Relaxed surfaces of ZrY2N3 (I4/mmm)

Miller indices refer to the conventional cell with roughly a = 3.4 Å, c = 14.4 Å. A slab's termination, or an adsorbate's site, needn't be the most stable one. Unless it was free, the lattice is the bulk crystal's, which may come from another functional.

A (001) slab with H added as an adsorbate (HN24Y16Zr8), relaxed in r2SCAN with the first 24 atoms held:
49
Lattice="6.7688 0 0 0 6.7688 0 0 0 27.1656" pbc="T T F"
Y 0 0 6.45
Y 3.384 0 6.45
Y 0 3.384 6.45
Y 3.384 3.384 6.45
N 1.692 1.692 6.551
N 5.077 1.692 6.551
N 1.692 5.077 6.551
N 5.077 5.077 6.551
N 0 0 8.73
N 3.384 0 8.73
N 0 3.384 8.73
N 3.384 3.384 8.73
Zr 1.692 1.692 8.786
Zr 5.077 1.692 8.786
Zr 1.692 5.077 8.786
Zr 5.077 5.077 8.786
N 1.692 1.692 11.039
N 5.077 1.692 11.039
N 1.692 5.077 11.039
N 5.077 5.077 11.039
Y 0 0 11.128
Y 3.384 0 11.128
Y 0 3.384 11.128
Y 3.384 3.384 11.128
Y 1.692 1.693 13.525
Y 5.077 1.694 13.548
Y 1.692 5.076 13.525
Y 5.077 5.075 13.548
N 3.387 0 13.623
N 6.767 0 13.623
N 0.003 3.384 13.656
N 3.382 3.384 13.656
Zr 0.041 0 15.896
Zr 3.343 0 15.896
N 5.077 1.718 15.933
Zr 0.04 3.384 15.912
Zr 3.344 3.384 15.912
N 5.077 5.05 15.933
N 1.692 1.689 15.958
N 1.692 5.079 15.958
N 3.459 0 18.001
N 6.694 0 18.001
N 0.018 3.384 18.127
N 3.366 3.384 18.127
Y 5.077 1.689 18.199
Y 5.077 5.08 18.199
Y 1.692 1.63 18.38
Y 1.692 5.139 18.38
H 1.692 0 20.029

A (001) slab with H added as an adsorbate (HN24Y16Zr8), relaxed in r2SCAN with the first 24 atoms held:
49
Lattice="6.7688 0 0 0 6.7688 0 0 0 27.1656" pbc="T T F"
Y 0 0 6.45
Y 3.384 0 6.45
Y 0 3.384 6.45
Y 3.384 3.384 6.45
N 1.692 1.692 6.551
N 5.077 1.692 6.551
N 1.692 5.077 6.551
N 5.077 5.077 6.551
N 0 0 8.73
N 3.384 0 8.73
N 0 3.384 8.73
N 3.384 3.384 8.73
Zr 1.692 1.692 8.786
Zr 5.077 1.692 8.786
Zr 1.692 5.077 8.786
Zr 5.077 5.077 8.786
N 1.692 1.692 11.039
N 5.077 1.692 11.039
N 1.692 5.077 11.039
N 5.077 5.077 11.039
Y 0 0 11.128
Y 3.384 0 11.128
Y 0 3.384 11.128
Y 3.384 3.384 11.128
Y 1.692 1.692 13.516
Y 5.077 1.692 13.538
Y 1.692 5.077 13.538
N 3.386 3.386 13.642
N 6.767 3.386 13.642
Y 5.077 5.077 13.559
N 3.386 6.767 13.642
N 6.767 6.767 13.642
Zr 0.033 0.033 15.905
Zr 3.351 0.033 15.905
N 1.692 1.692 15.919
Zr 0.033 3.351 15.905
Zr 3.351 3.351 15.905
N 5.077 5.077 15.936
N 5.077 1.692 15.957
N 1.692 5.077 15.957
N 3.396 3.396 18.07
N 6.758 3.395 18.071
N 3.395 6.758 18.071
N 6.758 6.758 18.071
Y 5.077 5.077 18.201
Y 5.076 1.692 18.265
Y 1.692 5.076 18.265
Y 1.692 1.692 18.445
H 1.699 1.699 20.543
